Relaxed point defects in Cu3Al (Fm-3m)

Each is one defect in a periodic cell, named by the atoms that it adds and removes. Nearby atoms may have rearranged, and its site needn't be the most stable one. Unless it was free, the lattice is the bulk crystal's, which may come from another functional.

Na in place of one Cu atom (Al16Cu47Na), relaxed in r2SCAN:
64
Lattice="-5.7816 5.7816 -5.7816 5.7816 5.7816 -5.7816 5.7816 -5.7816 -5.7816" pbc="T T T"
Cu 4.321 4.321 -12.992
Cu 2.875 2.875 -11.563
Al 5.782 2.891 -11.563
Al 2.891 5.782 -11.563
Cu 1.479 1.479 -10.085
Cu 4.353 1.46 -10.103
Cu 7.211 1.46 -10.103
Cu 4.321 4.321 -10.134
Cu 1.46 4.353 -10.103
Cu 1.46 7.211 -10.103
Cu 2.875 0 -8.689
Al 5.782 0 -8.672
Cu 8.689 0 -8.689
Cu 0 2.875 -8.689
Al 2.891 2.891 -8.672
Cu 5.782 2.907 -8.656
Al 0 5.782 -8.672
Cu 2.907 5.782 -8.656
Cu 0 8.689 -8.689
Al 0 0 -8.615
Cu 4.303 4.303 -7.26
Cu 1.46 -1.46 -7.211
Cu 4.321 -1.429 -7.242
Cu 7.242 -1.429 -7.242
Cu 4.321 1.429 -7.242
Cu 7.242 1.429 -7.242
Cu -1.46 1.46 -7.211
Cu 1.46 1.46 -7.211
Cu -1.429 4.321 -7.242
Cu 1.429 4.321 -7.242
Cu -1.429 7.242 -7.242
Cu 1.429 7.242 -7.242
Cu 2.907 -2.907 -5.782
Al 5.782 -2.833 -5.782
Cu 0 0 -5.782
Al 2.891 0 -5.782
Cu 5.782 0 -5.782
Al 5.782 2.833 -5.782
Cu -2.907 2.907 -5.782
Al 0 2.891 -5.782
Cu 2.907 2.907 -5.782
Al -2.833 5.782 -5.782
Cu 0 5.782 -5.782
Al 2.833 5.782 -5.782
Cu 1.46 -1.46 -4.353
Cu -1.46 1.46 -4.353
Cu 1.46 1.46 -4.353
Cu 4.303 -4.303 -4.303
Cu 4.321 -1.429 -4.321
Cu 4.321 1.429 -4.321
Cu -4.303 4.303 -4.303
Cu -1.429 4.321 -4.321
Cu 1.429 4.321 -4.321
Cu 4.303 4.303 -4.303
Al 2.891 -2.891 -2.891
Al 0 0 -2.949
Cu 2.875 0 -2.875
Al -2.891 2.891 -2.891
Cu 0 2.875 -2.875
Al 2.891 2.891 -2.891
Cu 1.479 -1.479 -1.479
Cu -1.479 1.479 -1.479
Cu 1.479 1.479 -1.479
Na 0 0 0

Na in place of one Al atom (Al15Cu48Na), relaxed in r2SCAN:
64
Lattice="-5.7816 5.7816 -5.7816 5.7816 5.7816 -5.7816 5.7816 -5.7816 -5.7816" pbc="T T T"
Cu 4.342 4.342 -15.894
Cu 7.221 1.451 -13.002
Cu 4.342 4.342 -13.014
Cu 7.221 4.331 -13.002
Cu 1.451 7.221 -13.002
Cu 4.331 7.221 -13.002
Al 2.891 0.007 -11.556
Al 0.007 2.891 -11.556
Cu 2.891 2.891 -11.587
Al 5.775 2.891 -11.556
Al 2.891 5.775 -11.556
Cu 1.405 1.405 -10.159
Cu 4.377 1.405 -10.159
Cu 1.405 4.377 -10.159
Cu 4.377 4.377 -10.159
Cu 7.221 -1.439 -10.112
Cu 7.233 1.439 -10.124
Cu 10.112 1.439 -10.124
Cu -1.439 7.221 -10.112
Cu 1.439 7.233 -10.124
Cu 1.439 10.112 -10.124
Al 0.007 0.007 -8.672
Cu 2.891 -0.024 -8.672
Al 5.775 0.007 -8.672
Cu 8.672 0 -8.672
Cu -0.024 2.891 -8.672
Na 2.891 2.891 -8.672
Cu 5.805 2.891 -8.672
Al 0.007 5.775 -8.672
Cu 2.891 5.805 -8.672
Al 5.775 5.775 -8.672
Cu 0 8.672 -8.672
Cu 4.342 -4.331 -7.221
Cu 4.342 -1.451 -7.221
Cu 7.221 -1.439 -7.233
Cu 1.405 1.405 -7.186
Cu 4.377 1.405 -7.186
Cu -4.331 4.342 -7.221
Cu -1.451 4.342 -7.221
Cu 1.405 4.377 -7.186
Cu 4.377 4.377 -7.186
Cu -1.439 7.221 -7.233
Cu 2.891 -2.891 -5.782
Cu 0 0 -5.782
Al 2.891 0.007 -5.788
Cu 5.782 0 -5.782
Cu -2.891 2.891 -5.782
Al 0.007 2.891 -5.788
Cu 2.891 2.891 -5.758
Al 5.775 2.891 -5.788
Cu 0 5.782 -5.782
Al 2.891 5.775 -5.788
Cu 1.451 -1.439 -4.342
Cu 4.331 -1.439 -4.342
Cu 1.439 1.439 -4.331
Cu -1.439 1.451 -4.342
Cu -1.439 4.331 -4.342
Al 2.891 -2.891 -2.891
Cu 2.891 0 -2.891
Al -2.891 2.891 -2.891
Cu 0 2.891 -2.891
Al 2.891 2.891 -2.891
Cu 1.439 1.439 -1.451
Cu 0 0 0
